Relaxed structures from a DFT study of these cases:
- a 2-atom Ti cluster on hydroxylated α-Al2O3(0001), with 15.3 bridging OH per nm²
- a single Ti adatom on hydroxylated α-Al2O3(0001), with 15.3 bridging OH per nm²
- a 3-atom Ti cluster on hydroxylated α-Al2O3(0001), with 15.3 bridging OH per nm²

They can include metastable forms and reference structures, such as a clean host or a free molecule. Learned potentials proposed many of the starting structures, and made any amorphous part.

A slab (Al49H21O84Ti, net moment 4 μB), relaxed in r2SCAN+rVV10 with the first 35 atoms held:
155
Lattice="12.5758 0 0 -6.2879 10.891 0 0 0 26" pbc="T T F"
Al 0.001 0 2
Al 8.085 1.556 2
Al 3.594 3.112 2
Al -0.897 4.668 2
Al 7.187 6.224 2
Al 2.696 7.78 2
Al -1.796 9.336 2
O 11.002 0.59 2.137
O 1.299 1.069 2.137
O 3.871 1.453 2.137
O 6.511 2.146 2.137
O 9.383 2.625 2.137
O -0.621 3.009 2.137
O 2.019 3.702 2.137
O 4.892 4.181 2.137
O 7.464 4.565 2.137
O -2.472 5.258 2.137
O 0.401 5.737 2.137
O 2.972 6.121 2.137
O 5.612 6.814 2.137
O -4.091 7.293 2.137
O -1.519 7.677 2.137
O 1.121 8.369 2.137
O 3.994 8.848 2.137
O 6.565 9.233 2.137
O -3.37 9.925 2.137
O -0.498 10.404 2.137
O 2.074 10.788 2.137
Al 5.39 1.038 3.002
Al 0.899 2.594 3.002
Al 8.984 4.149 3.002
Al 4.492 5.705 3.002
Al 0.001 7.261 3.002
Al -4.49 8.817 3.002
Al 3.594 10.373 3.002
Al 2.697 0.518 3.281
Al 10.777 2.075 3.28
Al 6.29 3.631 3.283
Al 1.798 5.189 3.282
Al -2.695 6.743 3.282
Al 5.39 8.297 3.281
Al 0.899 9.854 3.283
O 4.274 0.067 4.282
O 6.788 0.559 4.277
O 9.597 0.932 4.278
O -0.215 1.624 4.279
O 2.299 2.121 4.281
O 5.105 2.487 4.279
O 7.869 3.176 4.278
O 10.386 3.67 4.278
O 0.615 4.045 4.282
O 3.373 4.73 4.285
O 5.889 5.227 4.277
O 8.698 5.599 4.276
O -1.111 6.288 4.28
O 1.399 6.782 4.28
O 4.207 7.155 4.278
O 6.971 7.844 4.279
O -3.092 8.34 4.275
O -0.283 8.712 4.278
O 2.48 9.4 4.282
O 4.993 9.895 4.274
O -4.777 10.27 4.277
Al 6.286 10.889 5.142
Al 8.083 1.554 5.154
Al 3.601 3.111 5.157
Al -0.899 4.671 5.151
Al 7.186 6.221 5.155
Al 2.697 7.778 5.154
Al -1.794 9.333 5.153
Al 5.388 1.037 5.616
Al 0.901 2.599 5.589
Al 8.976 4.153 5.609
Al 4.492 5.706 5.613
Al -0.001 7.263 5.616
Al -4.492 8.812 5.609
Al 3.589 10.371 5.613
O 8.363 0.121 6.468
O 11.188 0.479 6.462
O 1.118 0.971 6.46
O 3.861 1.68 6.471
O 6.695 2.031 6.467
O 9.193 2.518 6.456
O -0.61 3.231 6.476
O 2.183 3.582 6.501
O 4.704 4.072 6.463
O 7.46 4.788 6.46
O -2.286 5.147 6.455
O 0.221 5.629 6.478
O 2.973 6.348 6.462
O 5.796 6.7 6.467
O 8.298 7.184 6.462
O -1.522 7.901 6.462
O 1.307 8.257 6.469
O 3.811 8.744 6.468
O 6.562 9.454 6.459
O -3.188 9.811 6.46
O -0.683 10.297 6.465
Al 2.699 0.504 7.381
Al 10.752 2.075 7.377
Al 6.295 3.628 7.395
Al 1.812 5.2 7.39
Al -2.697 6.745 7.391
Al 5.39 8.289 7.398
Al 0.9 9.854 7.397
Al 8.066 1.572 7.732
Al 3.585 3.135 7.732
Al -0.934 4.691 7.718
Al 7.166 6.243 7.728
Al 2.677 7.809 7.727
Al -1.817 9.354 7.725
Al 6.27 10.874 7.702
H 0.362 2.124 8.136
O -0.34 1.593 8.543
O 6.935 0.446 8.606
H 4.833 0.599 8.636
O 9.624 1.11 8.575
O 5.118 2.655 8.565
O 7.664 3.096 8.619
O 10.519 3.554 8.58
H 8.417 3.711 8.649
O 3.17 4.655 8.618
O 6.034 5.113 8.6
O 8.709 5.768 8.559
O -1.326 6.213 8.615
O 1.557 6.669 8.612
H -0.594 6.852 8.648
O 4.215 7.329 8.569
O 6.761 7.767 8.62
O -2.955 8.23 8.592
O -0.277 8.877 8.565
O 2.27 9.324 8.627
O 5.143 9.792 8.614
O -4.766 10.456 8.567
O -2.217 10.887 8.605
O 2.46 2.012 8.668
O 0.6 4.262 8.676
H 3.923 5.269 8.663
H 7.516 8.379 8.664
H 3.018 9.943 8.668
H 2.908 1.633 9.448
H 7.278 0.184 9.463
H 9.788 1.363 9.487
H 5.283 2.856 9.487
H -1.806 3.334 9.493
H 0.624 4.844 9.457
H 6.379 4.847 9.455
H 8.898 5.957 9.478
H 1.939 6.417 9.459
H 4.387 7.554 9.483
H -2.639 7.983 9.463
H -0.106 9.088 9.483
H 5.505 9.531 9.464
H -4.639 10.745 9.481
Ti 0.793 2.619 10.261

A slab (Al49H21O84Ti, net moment 2 μB), relaxed in r2SCAN+rVV10 with the first 35 atoms held:
155
Lattice="12.5758 0 0 -6.2879 10.891 0 0 0 26" pbc="T T F"
Al 0.001 0 2
Al 8.085 1.556 2
Al 3.594 3.112 2
Al -0.897 4.668 2
Al 7.187 6.224 2
Al 2.696 7.78 2
Al -1.796 9.336 2
O 11.002 0.59 2.137
O 1.299 1.069 2.137
O 3.871 1.453 2.137
O 6.511 2.146 2.137
O 9.383 2.625 2.137
O -0.621 3.009 2.137
O 2.019 3.702 2.137
O 4.892 4.181 2.137
O 7.464 4.565 2.137
O -2.472 5.258 2.137
O 0.401 5.737 2.137
O 2.972 6.121 2.137
O 5.612 6.814 2.137
O -4.091 7.293 2.137
O -1.519 7.677 2.137
O 1.121 8.369 2.137
O 3.994 8.848 2.137
O 6.565 9.233 2.137
O -3.37 9.925 2.137
O -0.498 10.404 2.137
O 2.074 10.788 2.137
Al 5.39 1.038 3.002
Al 0.899 2.594 3.002
Al 8.984 4.149 3.002
Al 4.492 5.705 3.002
Al 0.001 7.261 3.002
Al -4.49 8.817 3.002
Al 3.594 10.373 3.002
Al 2.698 0.52 3.282
Al 10.778 2.078 3.28
Al 6.288 3.631 3.281
Al 1.797 5.187 3.284
Al -2.693 6.742 3.282
Al 5.39 8.297 3.281
Al 0.898 9.854 3.282
O 4.276 0.064 4.279
O 6.791 0.558 4.274
O 9.6 0.931 4.283
O -0.221 1.621 4.282
O 2.296 2.115 4.279
O 5.106 2.488 4.276
O 7.868 3.179 4.276
O 10.382 3.67 4.279
O 0.613 4.043 4.282
O 3.376 4.733 4.282
O 5.889 5.227 4.276
O 8.699 5.601 4.277
O -1.112 6.289 4.281
O 1.4 6.78 4.28
O 4.207 7.16 4.281
O 6.969 7.846 4.283
O -3.092 8.338 4.278
O -0.281 8.711 4.278
O 2.482 9.402 4.284
O 4.993 9.898 4.281
O -4.777 10.267 4.279
Al 0.002 0.005 5.131
Al 8.081 1.558 5.146
Al 7.189 6.219 5.149
Al 3.596 3.109 5.156
Al -0.899 4.669 5.158
Al 2.692 7.777 5.153
Al -1.791 9.333 5.154
Al 5.387 1.035 5.613
Al 0.901 2.602 5.617
Al 8.98 4.155 5.613
Al 4.484 5.698 5.611
Al -0.001 7.258 5.62
Al -4.483 8.813 5.61
Al 3.587 10.381 5.616
O 8.361 0.119 6.471
O 11.181 0.475 6.506
O 1.116 0.961 6.458
O 3.871 1.679 6.462
O 6.694 2.034 6.455
O 9.192 2.514 6.453
O -0.622 3.222 6.471
O 2.207 3.595 6.467
O 4.706 4.074 6.465
O 7.458 4.79 6.458
O -2.283 5.146 6.461
O 0.219 5.626 6.473
O 2.977 6.352 6.47
O 5.794 6.694 6.462
O 8.297 7.185 6.466
O -1.521 7.898 6.463
O 1.311 8.257 6.467
O 3.816 8.761 6.477
O 6.55 9.453 6.466
O -3.184 9.813 6.462
O -0.681 10.295 6.461
Al 5.387 8.271 7.343
Al 2.724 0.522 7.402
Al 10.756 2.095 7.38
Al 6.288 3.629 7.39
Al 1.804 5.186 7.407
Al -2.689 6.736 7.396
Al 0.891 9.85 7.399
Al 0.037 0.006 7.675
Al 8.052 1.569 7.711
Al 3.573 3.132 7.734
Al -0.911 4.686 7.742
Al 7.167 6.241 7.727
Al 2.673 7.803 7.732
Al -1.818 9.351 7.728
O -4.734 10.435 8.544
O 6.93 0.448 8.603
O 9.596 1.135 8.632
O -0.405 1.515 8.645
O 2.438 2.002 8.597
O 5.118 2.659 8.558
O 7.66 3.098 8.603
O 10.522 3.554 8.574
H 8.408 3.718 8.635
O 0.628 4.202 8.576
O 3.179 4.657 8.628
O 6.027 5.125 8.599
O 8.703 5.771 8.566
O -1.325 6.207 8.627
O 1.555 6.668 8.611
O 4.234 7.396 8.575
O 6.763 7.798 8.594
O -2.959 8.225 8.593
H 7.549 8.375 8.607
O -0.281 8.873 8.567
O 2.25 9.316 8.63
O -2.203 10.878 8.618
H 4.846 0.591 8.65
H 0.325 2.163 8.722
H 3.944 5.254 8.663
H -0.581 6.831 8.666
H 2.962 9.966 8.704
O 5.236 9.875 8.794
H 5.785 9.316 9.374
H 7.273 0.224 9.473
H 9.512 1.589 9.517
H 2.734 1.742 9.473
H 5.309 2.829 9.48
H -1.905 3.322 9.506
H 0.775 4.397 9.502
H 6.361 4.86 9.46
H 8.894 5.944 9.488
H 1.894 6.405 9.469
H 4.38 7.649 9.488
H -2.644 7.979 9.465
H -0.102 9.1 9.479
H -4.635 10.628 9.483
Ti 11.322 0.535 10.37

A slab (Al49H21O84Ti, net moment 2 μB), relaxed in r2SCAN+rVV10 with the first 35 atoms held:
155
Lattice="12.5758 0 0 -6.2879 10.891 0 0 0 26" pbc="T T F"
Al 0.001 0 2
Al 8.085 1.556 2
Al 3.594 3.112 2
Al -0.897 4.668 2
Al 7.187 6.224 2
Al 2.696 7.78 2
Al -1.796 9.336 2
O 11.002 0.59 2.137
O 1.299 1.069 2.137
O 3.871 1.453 2.137
O 6.511 2.146 2.137
O 9.383 2.625 2.137
O -0.621 3.009 2.137
O 2.019 3.702 2.137
O 4.892 4.181 2.137
O 7.464 4.565 2.137
O -2.472 5.258 2.137
O 0.401 5.737 2.137
O 2.972 6.121 2.137
O 5.612 6.814 2.137
O -4.091 7.293 2.137
O -1.519 7.677 2.137
O 1.121 8.369 2.137
O 3.994 8.848 2.137
O 6.565 9.233 2.137
O -3.37 9.925 2.137
O -0.498 10.404 2.137
O 2.074 10.788 2.137
Al 5.39 1.038 3.002
Al 0.899 2.594 3.002
Al 8.984 4.149 3.002
Al 4.492 5.705 3.002
Al 0.001 7.261 3.002
Al -4.49 8.817 3.002
Al 3.594 10.373 3.002
Al 2.694 0.52 3.278
Al 10.779 2.075 3.278
Al 6.289 3.632 3.28
Al 1.798 5.187 3.278
Al -2.694 6.741 3.279
Al 5.39 8.298 3.279
Al 0.901 9.854 3.278
O 4.275 0.063 4.282
O 6.787 0.558 4.279
O 9.596 0.932 4.277
O -0.217 1.621 4.276
O 2.299 2.115 4.278
O 5.102 2.486 4.281
O 7.868 3.176 4.279
O 10.381 3.672 4.276
O 0.613 4.045 4.276
O 3.378 4.733 4.278
O 5.891 5.227 4.278
O 8.698 5.602 4.278
O -1.114 6.289 4.279
O 1.401 6.783 4.276
O 4.208 7.155 4.277
O 6.972 7.844 4.28
O -3.092 8.344 4.282
O -0.282 8.714 4.278
O 2.48 9.399 4.278
O 4.993 9.894 4.275
O -4.772 10.268 4.282
Al 12.573 -0.001 5.15
Al -1.791 9.333 5.143
Al 8.087 1.554 5.155
Al 3.592 3.114 5.154
Al -0.899 4.667 5.154
Al 7.188 6.223 5.157
Al 2.699 7.777 5.155
Al 5.389 1.04 5.608
Al 0.892 2.6 5.606
Al 8.979 4.148 5.611
Al 4.491 5.704 5.612
Al 0.004 7.257 5.608
Al -4.494 8.819 5.615
Al 3.59 10.371 5.61
O 8.361 0.12 6.463
O 11.183 0.475 6.466
O 1.102 0.966 6.454
O 3.868 1.66 6.478
O 6.695 2.032 6.466
O 9.196 2.519 6.465
O -0.623 3.233 6.463
O 2.207 3.589 6.461
O 4.706 4.07 6.467
O 7.466 4.79 6.467
O -2.291 5.144 6.467
O 0.214 5.631 6.465
O 2.973 6.341 6.464
O 5.797 6.699 6.47
O 8.301 7.192 6.471
O -1.523 7.897 6.455
O 1.308 8.255 6.464
O 3.81 8.742 6.466
O 6.567 9.457 6.467
O -3.183 9.823 6.495
O -0.687 10.299 6.476
Al 2.661 0.531 7.373
Al 10.778 2.072 7.393
Al 6.295 3.629 7.396
Al 1.799 5.182 7.392
Al -2.696 6.735 7.394
Al 5.392 8.295 7.397
Al 0.916 9.85 7.396
Al 12.546 0.016 7.719
Al 8.065 1.575 7.726
Al 3.579 3.134 7.727
Al -0.92 4.685 7.724
Al 7.163 6.242 7.731
Al 2.678 7.795 7.725
Al -1.794 9.323 7.698
O -0.259 8.867 8.549
O 6.925 0.446 8.593
H 4.898 0.63 8.569
O 9.604 1.096 8.566
O -0.424 1.542 8.62
O 2.435 2.001 8.57
H 0.321 2.166 8.637
O 5.119 2.643 8.559
O 7.664 3.096 8.627
O -2.05 3.555 8.605
O 0.62 4.21 8.57
O 3.169 4.649 8.627
O 6.035 5.107 8.606
O 8.707 5.779 8.576
O -1.322 6.211 8.62
O 1.546 6.665 8.606
H -0.564 6.819 8.648
O 4.217 7.32 8.57
O 6.763 7.765 8.63
O -2.927 8.241 8.623
O 2.277 9.318 8.625
O 5.144 9.777 8.613
O -4.762 10.456 8.577
H 8.419 3.708 8.659
H 3.921 5.266 8.662
H 7.515 8.378 8.676
H 3.028 9.934 8.663
O -2.138 10.887 8.684
H -1.68 3.283 9.449
H 1.921 6.395 9.448
H 7.23 0.188 9.468
H 9.769 1.327 9.48
H 2.606 1.841 9.509
H 5.274 2.829 9.488
H 0.78 4.466 9.479
H 6.393 4.83 9.453
H 8.868 6.025 9.487
H 4.381 7.569 9.48
H -2.545 7.943 9.457
H -0.076 9.007 9.483
H 5.525 9.507 9.453
H -4.687 10.762 9.492
Ti -2.284 10.684 10.746

A slab (Al49H21O84Ti, net moment 2 μB), relaxed in r2SCAN+rVV10 with the first 35 atoms held:
155
Lattice="12.5758 0 0 -6.2879 10.891 0 0 0 26" pbc="T T F"
Al 0.001 0 2
Al 8.085 1.556 2
Al 3.594 3.112 2
Al -0.897 4.668 2
Al 7.187 6.224 2
Al 2.696 7.78 2
Al -1.796 9.336 2
O 11.002 0.59 2.137
O 1.299 1.069 2.137
O 3.871 1.453 2.137
O 6.511 2.146 2.137
O 9.383 2.625 2.137
O -0.621 3.009 2.137
O 2.019 3.702 2.137
O 4.892 4.181 2.137
O 7.464 4.565 2.137
O -2.472 5.258 2.137
O 0.401 5.737 2.137
O 2.972 6.121 2.137
O 5.612 6.814 2.137
O -4.091 7.293 2.137
O -1.519 7.677 2.137
O 1.121 8.369 2.137
O 3.994 8.848 2.137
O 6.565 9.233 2.137
O -3.37 9.925 2.137
O -0.498 10.404 2.137
O 2.074 10.788 2.137
Al 5.39 1.038 3.002
Al 0.899 2.594 3.002
Al 8.984 4.149 3.002
Al 4.492 5.705 3.002
Al 0.001 7.261 3.002
Al -4.49 8.817 3.002
Al 3.594 10.373 3.002
Al 2.694 0.519 3.281
Al 10.78 2.075 3.283
Al 6.29 3.631 3.282
Al 1.797 5.185 3.281
Al -2.695 6.742 3.282
Al 5.393 8.299 3.281
Al 0.898 9.856 3.28
O 4.276 0.067 4.278
O 6.789 0.558 4.279
O 9.597 0.931 4.28
O -0.216 1.622 4.281
O 2.297 2.115 4.276
O 5.106 2.489 4.278
O 7.87 3.177 4.28
O 10.383 3.67 4.279
O 0.614 4.048 4.28
O 3.376 4.734 4.282
O 5.89 5.227 4.277
O 8.7 5.6 4.279
O -1.113 6.29 4.285
O 1.398 6.786 4.281
O 4.207 7.156 4.278
O 6.971 7.844 4.28
O -3.09 8.336 4.277
O -0.282 8.712 4.283
O 2.475 9.4 4.281
O 4.991 9.894 4.279
O -4.775 10.267 4.277
Al 2.698 7.781 5.133
Al -1.799 9.336 5.145
Al 8.086 1.557 5.156
Al 3.594 3.109 5.152
Al -0.9 4.665 5.156
Al 7.19 6.221 5.156
Al -6.284 10.889 5.157
Al 5.387 1.044 5.612
Al 0.893 2.588 5.612
Al 8.981 4.148 5.617
Al 4.497 5.702 5.611
Al -0.006 7.264 5.614
Al -4.496 8.814 5.613
Al 3.598 10.379 5.612
O 8.364 0.116 6.465
O 11.19 0.48 6.467
O 1.115 0.961 6.465
O 3.868 1.677 6.463
O 6.698 2.034 6.465
O 9.201 2.516 6.47
O -0.617 3.237 6.47
O 2.2 3.587 6.462
O 4.703 4.074 6.465
O 7.461 4.787 6.464
O -2.285 5.145 6.469
O 0.218 5.642 6.475
O 2.957 6.343 6.46
O 5.797 6.703 6.464
O 8.302 7.185 6.466
O -1.515 7.899 6.478
O 1.294 8.258 6.501
O 3.808 8.74 6.459
O 6.564 9.457 6.463
O -3.185 9.811 6.459
O -0.685 10.295 6.462
Al 2.696 0.517 7.393
Al 10.787 2.071 7.404
Al 6.29 3.628 7.397
Al 1.79 5.17 7.364
Al -2.7 6.735 7.403
Al 5.41 8.3 7.406
Al 0.891 9.881 7.369
Al 12.557 0.018 7.733
Al 8.074 1.585 7.735
Al 3.57 3.133 7.727
Al -0.922 4.683 7.732
Al 7.163 6.241 7.729
Al 2.72 7.783 7.677
Al -1.827 9.343 7.705
O 6.939 0.449 8.584
H 4.812 0.615 8.633
O 9.608 1.088 8.569
O -0.417 1.541 8.628
O 2.44 2.005 8.601
O 5.107 2.658 8.568
O 7.657 3.101 8.628
O -2.046 3.55 8.607
O 0.632 4.261 8.577
O 3.164 4.679 8.599
O 6.022 5.115 8.595
H 3.937 5.269 8.629
O 8.7 5.763 8.571
O -1.345 6.193 8.635
O 4.232 7.325 8.552
O 6.773 7.766 8.622
O -2.94 8.225 8.608
O 2.271 9.292 8.633
O 5.125 9.784 8.594
O -4.762 10.434 8.563
O -2.211 10.87 8.61
H 0.342 2.147 8.665
H 8.4 3.726 8.668
O 1.596 6.739 8.717
H -0.608 6.811 8.731
H 7.526 8.379 8.659
O -0.278 8.935 8.669
H 3.006 9.927 8.734
H 2.099 6.268 9.408
H 7.188 0.211 9.489
H 9.77 1.282 9.493
H 2.775 1.749 9.464
H 5.288 2.86 9.486
H -1.705 3.291 9.467
H 0.783 4.508 9.492
H 6.345 4.87 9.465
H 8.875 5.993 9.483
H 4.341 7.499 9.492
H -2.588 7.986 9.47
H -0.417 9.489 9.473
H 5.409 9.527 9.476
H -4.586 10.628 9.483
Ti 1.276 8.333 10.355

A slab (Al49H21O84Ti, net moment 2 μB), relaxed in r2SCAN+rVV10 with the first 35 atoms held:
155
Lattice="12.5758 0 0 -6.2879 10.891 0 0 0 26" pbc="T T F"
Al 0.001 0 2
Al 8.085 1.556 2
Al 3.594 3.112 2
Al -0.897 4.668 2
Al 7.187 6.224 2
Al 2.696 7.78 2
Al -1.796 9.336 2
O 11.002 0.59 2.137
O 1.299 1.069 2.137
O 3.871 1.453 2.137
O 6.511 2.146 2.137
O 9.383 2.625 2.137
O -0.621 3.009 2.137
O 2.019 3.702 2.137
O 4.892 4.181 2.137
O 7.464 4.565 2.137
O -2.472 5.258 2.137
O 0.401 5.737 2.137
O 2.972 6.121 2.137
O 5.612 6.814 2.137
O -4.091 7.293 2.137
O -1.519 7.677 2.137
O 1.121 8.369 2.137
O 3.994 8.848 2.137
O 6.565 9.233 2.137
O -3.37 9.925 2.137
O -0.498 10.404 2.137
O 2.074 10.788 2.137
Al 5.39 1.038 3.002
Al 0.899 2.594 3.002
Al 8.984 4.149 3.002
Al 4.492 5.705 3.002
Al 0.001 7.261 3.002
Al -4.49 8.817 3.002
Al 3.594 10.373 3.002
Al 2.698 0.52 3.281
Al 10.779 2.077 3.279
Al 6.288 3.631 3.28
Al 1.797 5.187 3.282
Al -2.693 6.743 3.281
Al 5.39 8.296 3.28
Al 0.898 9.853 3.282
O 4.277 0.065 4.279
O 6.791 0.557 4.276
O 9.599 0.933 4.283
O -0.22 1.621 4.281
O 2.296 2.115 4.278
O 5.106 2.487 4.277
O 7.87 3.178 4.279
O 10.383 3.67 4.279
O 0.614 4.043 4.279
O 3.378 4.733 4.281
O 5.89 5.227 4.275
O 8.699 5.601 4.277
O -1.113 6.289 4.28
O 1.4 6.782 4.279
O 4.207 7.159 4.28
O 6.969 7.846 4.282
O -3.093 8.339 4.277
O -0.282 8.711 4.279
O 2.481 9.402 4.284
O 4.991 9.898 4.281
O -4.775 10.267 4.277
Al 0.003 0.002 5.133
Al 8.082 1.556 5.144
Al 3.597 3.109 5.156
Al -0.897 4.669 5.155
Al 7.187 6.221 5.151
Al 2.693 7.777 5.155
Al -1.793 9.333 5.155
Al 5.386 1.035 5.613
Al 0.904 2.6 5.612
Al 8.98 4.156 5.612
Al 4.485 5.699 5.611
Al -0.002 7.26 5.617
Al -4.486 8.814 5.61
Al 3.588 10.376 5.613
O 8.366 0.12 6.476
O 11.175 0.479 6.5
O 1.113 0.961 6.458
O 3.869 1.677 6.462
O 6.697 2.032 6.458
O 9.196 2.516 6.462
O -0.618 3.227 6.464
O 2.208 3.592 6.466
O 4.708 4.073 6.464
O 7.461 4.789 6.462
O -2.284 5.146 6.464
O 0.219 5.628 6.469
O 2.976 6.348 6.469
O 5.793 6.698 6.461
O 8.297 7.185 6.464
O -1.522 7.899 6.463
O 1.308 8.257 6.468
O 3.811 8.754 6.473
O 6.55 9.454 6.458
O -3.186 9.816 6.462
O -0.681 10.297 6.464
Al 2.715 0.521 7.405
Al 10.773 2.102 7.368
Al 6.289 3.629 7.393
Al 1.804 5.182 7.403
Al -2.692 6.74 7.397
Al 5.384 8.281 7.36
Al 0.893 9.847 7.402
Al 0.025 0.004 7.678
Al 8.055 1.565 7.704
Al 3.575 3.13 7.732
Al -0.909 4.697 7.733
Al 7.164 6.245 7.726
Al 2.672 7.796 7.732
Al -1.82 9.353 7.727
O -4.75 10.437 8.55
O 6.941 0.446 8.606
O -0.424 1.513 8.631
O 2.43 2.005 8.592
O 5.119 2.655 8.561
O 7.67 3.091 8.609
O -2.042 3.561 8.583
H 8.406 3.726 8.633
O 0.626 4.2 8.568
O 3.176 4.652 8.627
O 6.033 5.117 8.6
O 8.701 5.77 8.567
O -1.326 6.212 8.626
O 1.548 6.662 8.606
O 4.226 7.373 8.575
O 6.757 7.791 8.598
O -2.961 8.227 8.594
H 7.531 8.381 8.626
O -0.283 8.874 8.568
O 2.248 9.305 8.634
O -2.21 10.878 8.62
H 4.831 0.599 8.657
O 9.603 1.156 8.669
H 0.312 2.149 8.728
H 3.935 5.258 8.664
H -0.582 6.838 8.665
H 2.984 9.924 8.729
O 5.19 9.852 8.718
H 5.695 9.38 9.406
H 7.295 0.207 9.468
H 9.464 1.714 9.471
H 2.709 1.75 9.475
H 5.297 2.847 9.481
H -1.789 3.323 9.487
H 0.786 4.396 9.492
H 6.368 4.862 9.462
H 8.882 5.974 9.485
H 1.891 6.402 9.464
H 4.378 7.624 9.489
H -2.639 7.983 9.464
H -0.107 9.103 9.481
H -4.641 10.608 9.491
Ti 11.157 0.554 10.358

A slab (Al49H21O84Ti, net moment 2 μB), relaxed in PBEsol with the first 35 atoms held:
155
Lattice="12.5758 0 0 -6.2879 10.891 0 0 0 26" pbc="T T F"
Al 0.001 0 2
Al 8.085 1.556 2
Al 3.594 3.112 2
Al -0.897 4.668 2
Al 7.187 6.224 2
Al 2.696 7.78 2
Al -1.796 9.336 2
O 11.002 0.59 2.137
O 1.299 1.069 2.137
O 3.871 1.453 2.137
O 6.511 2.146 2.137
O 9.383 2.625 2.137
O -0.621 3.009 2.137
O 2.019 3.702 2.137
O 4.892 4.181 2.137
O 7.464 4.565 2.137
O -2.472 5.258 2.137
O 0.401 5.737 2.137
O 2.972 6.121 2.137
O 5.612 6.814 2.137
O -4.091 7.293 2.137
O -1.519 7.677 2.137
O 1.121 8.369 2.137
O 3.994 8.848 2.137
O 6.565 9.233 2.137
O -3.37 9.925 2.137
O -0.498 10.404 2.137
O 2.074 10.788 2.137
Al 5.39 1.038 3.002
Al 0.899 2.594 3.002
Al 8.984 4.149 3.002
Al 4.492 5.705 3.002
Al 0.001 7.261 3.002
Al -4.49 8.817 3.002
Al 3.594 10.373 3.002
Al 2.694 0.519 3.292
Al 10.78 2.075 3.294
Al 6.29 3.631 3.293
Al 1.797 5.185 3.292
Al -2.695 6.741 3.293
Al 5.393 8.299 3.292
Al 0.897 9.857 3.291
O 4.275 0.069 4.287
O 6.788 0.556 4.289
O 9.599 0.931 4.29
O -0.217 1.623 4.291
O 2.295 2.114 4.286
O 5.109 2.489 4.287
O 7.869 3.178 4.29
O 10.381 3.667 4.289
O 0.616 4.047 4.29
O 3.375 4.736 4.292
O 5.889 5.225 4.287
O 8.703 5.599 4.288
O -1.114 6.292 4.293
O 1.396 6.783 4.289
O 4.21 7.155 4.287
O 6.97 7.846 4.289
O -3.092 8.334 4.286
O -0.28 8.712 4.291
O 2.474 9.404 4.289
O 4.99 9.892 4.287
O -4.772 10.267 4.286
Al 2.697 7.782 5.142
Al 8.086 1.556 5.17
Al 3.594 3.108 5.165
Al -0.9 4.665 5.168
Al 7.191 6.221 5.168
Al -1.799 9.336 5.157
Al -6.284 10.889 5.169
Al 5.386 1.044 5.624
Al 0.892 2.588 5.624
Al 8.98 4.147 5.63
Al 4.496 5.702 5.622
Al -0.006 7.265 5.626
Al -4.495 8.814 5.625
Al 3.598 10.379 5.624
O 8.364 0.115 6.484
O 11.191 0.479 6.487
O 1.116 0.961 6.483
O 3.866 1.68 6.479
O 6.699 2.033 6.484
O 9.201 2.514 6.49
O -0.618 3.237 6.488
O 2.199 3.588 6.484
O 4.702 4.074 6.484
O 7.459 4.788 6.48
O -2.285 5.144 6.488
O 0.217 5.642 6.492
O 2.956 6.343 6.474
O 5.796 6.703 6.483
O 8.302 7.184 6.483
O -1.518 7.899 6.492
O 1.299 8.261 6.511
O 3.812 8.739 6.475
O 6.564 9.458 6.48
O -3.185 9.81 6.477
O -0.687 10.293 6.477
Al 2.698 0.517 7.412
Al 10.787 2.069 7.426
Al 6.29 3.628 7.417
Al 1.788 5.173 7.386
Al -2.7 6.734 7.423
Al 5.413 8.3 7.426
Al 0.889 9.881 7.389
Al 2.724 7.783 7.694
Al -1.825 9.342 7.733
Al 12.557 0.019 7.759
Al 8.071 1.584 7.766
Al 3.567 3.138 7.755
Al -0.925 4.683 7.758
Al 7.161 6.242 7.755
O 6.924 0.445 8.612
H 4.837 0.625 8.649
O 9.611 1.067 8.596
O 2.432 2.002 8.637
O 5.108 2.644 8.595
O 10.524 3.543 8.642
O 0.634 4.255 8.61
O 3.164 4.695 8.634
O 6.016 5.112 8.63
H 3.95 5.295 8.649
O 8.701 5.744 8.598
O 4.236 7.308 8.58
O -2.946 8.221 8.642
O 5.117 9.781 8.628
O -4.757 10.417 8.589
O -2.206 10.878 8.64
O -0.41 1.548 8.662
H 0.366 2.156 8.686
O 7.659 3.11 8.661
H 8.415 3.745 8.685
O -1.346 6.197 8.67
O 1.585 6.753 8.747
O 6.779 7.775 8.653
H 7.545 8.397 8.673
O -0.266 8.913 8.69
O 2.279 9.293 8.661
H -0.598 6.826 8.759
H 3.025 9.943 8.76
H 2.109 6.277 9.438
H 7.165 0.174 9.526
H 9.766 1.287 9.526
H 2.83 1.71 9.473
H 5.297 2.877 9.515
H -1.654 3.247 9.477
H 0.776 4.555 9.521
H 6.4 4.827 9.474
H 8.883 6.014 9.509
H 4.31 7.545 9.522
H -2.544 7.959 9.488
H -0.398 9.45 9.533
H 5.455 9.494 9.492
H -4.578 10.649 9.51
Ti 1.303 8.369 10.35
